Relaxed surfaces of InGa3P4 (I-42m)

Miller indices refer to the conventional cell with roughly a = 5.6 Å, c = 11.1 Å. A slab's termination, or an adsorbate's site, needn't be the most stable one. Unless it was free, the lattice is the bulk crystal's, which may come from another functional.

A (110) slab (9 Ga, 3 In and 12 P atoms), relaxed in r2SCAN with the first 8 atoms held:
24
Lattice="6.8076 0 0 -2.2562 6.4229 0 0 0 24.2847" pbc="T T F"
P 3.456 2.375 11.106
Ga 3.404 0 11.211
Ga -1.128 3.211 11.211
P -1.076 5.587 11.315
Ga 0 0 13.179
P -0.103 2.357 13.179
In 2.276 3.211 13.179
P 2.294 5.739 13.179
P -1.142 5.633 6.957
P 3.339 2.458 7.153
Ga 3.093 0.189 7.702
Ga 5.398 3.442 7.702
Ga 2.306 3.19 9.168
In -2.225 6.4 9.16
P 0.044 2.503 9.265
P 2.205 5.552 9.265
P -1.051 5.569 15.039
Ga -1.102 3.197 15.196
Ga 1.17 6.403 15.196
P 3.471 2.364 15.274
In 6.519 0.204 16.746
Ga 1.965 3.432 16.674
P -0.102 2.63 17.275
P 2.036 5.647 17.275

A (102) slab (18 Ga, 6 In and 24 P atoms), relaxed in r2SCAN:
48
Lattice="5.5664 0 0 0 15.7272 0 0 0 24.3556" pbc="T T F"
P 1.517 7.876 6.953
P 1.217 4.065 7.062
P 1.29 15.569 7.086
P 1.328 11.754 7.15
In 2.489 1.974 7.617
Ga 2.485 5.903 7.698
Ga 2.494 9.835 7.706
Ga 2.484 13.686 7.731
In 0.097 7.859 9.087
Ga 0.097 15.704 9.131
Ga 0.109 3.91 9.162
Ga 0.078 11.776 9.168
P 4.328 13.748 9.151
P 4.348 1.938 9.312
P 4.215 5.788 9.265
P 4.193 9.909 9.273
P 1.559 3.921 11.078
P 1.382 0.076 11.152
Ga 2.876 1.935 11.215
Ga 2.869 5.89 11.228
P 1.522 7.832 11.227
P 1.394 11.677 11.177
In 2.862 13.745 11.242
Ga 2.858 9.798 11.256
In 0.078 3.902 13.114
Ga 0.074 7.848 13.1
P 4.305 9.815 13.129
Ga 0.086 11.757 13.127
Ga 0.093 15.711 13.14
P 4.165 1.844 13.204
P 4.177 5.97 13.179
P 4.342 13.725 13.278
P 1.564 15.708 15.044
P 1.41 7.737 15.083
P 1.432 11.859 15.091
Ga 2.88 1.943 15.224
P 1.545 3.899 15.204
Ga 2.862 5.87 15.188
Ga 2.892 13.736 15.193
In 2.88 9.788 15.269
Ga 5.268 3.96 16.625
Ga 5.278 7.811 16.65
Ga 5.269 11.743 16.657
In 5.272 15.673 16.739
P 4.112 5.892 17.205
P 4.073 2.078 17.27
P 4 13.582 17.294
P 4.3 9.77 17.402

A (103) slab (24 Ga, 8 In and 32 P atoms), relaxed in r2SCAN with the first 22 atoms held:
64
Lattice="10.4073 0 0 2.9772 10.7273 0 0 0 26.6723" pbc="T T F"
P 4.373 0.307 11.402
P 5.862 5.671 11.402
In 7.417 3.718 11.795
In 8.906 9.082 11.795
P 9.757 4.59 12.187
P 11.246 9.954 12.187
Ga 11.132 2.687 12.565
Ga 12.621 8.051 12.565
P 2.964 3.433 12.862
P 4.452 8.797 12.862
Ga 4.44 1.656 13.336
Ga 5.929 7.02 13.336
P 6.622 2.418 13.81
P 8.11 7.782 13.81
Ga 8.155 0.625 14.107
Ga 9.644 5.989 14.107
P 10.315 1.547 14.485
P 11.803 6.91 14.485
In 2.952 4.958 14.878
In 4.44 10.321 14.878
P 3.803 0.466 15.27
P 5.291 5.829 15.27
P 5.195 0.216 7.481
Ga 2.939 0.03 7.903
P 5.931 4.849 7.899
P 10.248 4.399 8.079
P 11.707 9.942 8.126
In 1.506 2.367 8.428
Ga 8 3.792 8.445
Ga 9.482 9.264 8.397
P 4.244 3.639 8.947
In 2.782 8.196 9.014
P 5.241 8.771 9.043
Ga 6.509 6.704 9.393
Ga 5.228 1.528 9.479
P 8.798 7.458 9.71
P 7.467 2.076 9.885
Ga 10.363 5.645 10.117
Ga 8.996 0.356 10.225
P 0.746 1.237 10.69
P 2.133 6.475 10.701
Ga 3.761 4.722 11.002
Ga 5.179 10.133 11.058
Ga 8.214 9.299 15.617
Ga 6.588 3.938 15.654
P 8.851 4.652 15.971
P 10.424 10.091 16.001
Ga 10.176 2.766 16.521
Ga 11.926 8.258 16.479
P 1.99 3.564 16.79
P 3.764 8.906 16.954
Ga 3.636 1.955 17.181
Ga 5.327 7.041 17.279
P 7.467 8.157 17.64
P 5.603 3.223 17.682
In 9.33 6.423 17.693
In 7.182 0.82 18.199
Ga 2.598 5.288 18.186
Ga 0.9 0.092 18.313
P 9.61 1.694 18.565
P 11.553 7.091 18.568
P 4.874 5.122 18.77
Ga 7.764 10.249 18.751
P 2.941 0.839 19.176

A (211) slab (15 Ga, 5 In and 20 P atoms), relaxed in r2SCAN with the first 14 atoms held:
40
Lattice="6.8076 0 0 -0.0195 10.4073 0 0 0 26.1371" pbc="T T F"
P 5.712 3.042 11.033
Ga 6.788 8.919 11.421
P 4.531 9.552 11.68
Ga 5.66 5.202 12.028
P 3.436 5.936 12.441
In 4.532 1.484 12.636
P 2.154 2.276 12.959
Ga 3.384 8.174 13.243
P 1.16 8.988 13.462
Ga 2.256 4.457 13.85
P -0.001 5.091 14.109
Ga 1.128 0.74 14.457
P 5.712 1.475 14.87
In 6.788 7.43 15.065
P 5.514 4.515 7.383
Ga 0.6 3.299 7.808
P 4.243 0.757 7.901
In 6.714 0.764 7.996
P 3.365 7.572 8.378
Ga 5.297 6.393 8.714
Ga 4.487 2.907 8.875
P 2.298 3.655 9.361
Ga 3.495 9.635 9.523
P 1.212 10.344 10.01
In 2.317 6.066 10.116
P 6.716 6.736 10.563
Ga 1.13 2.19 10.837
P 4.434 8.29 15.28
Ga 5.694 3.702 15.714
P 3.492 4.587 15.955
Ga 4.554 10.357 16.349
P 2.251 0.69 16.619
Ga 3.619 6.813 16.859
In 1.884 3.143 17.229
P 1.379 7.378 17.272
Ga 0.771 9.559 17.624
P 6.428 3.788 18.019
Ga 6.518 6.093 18.168
P 5.452 9.651 18.483
P 4.821 7.508 18.824
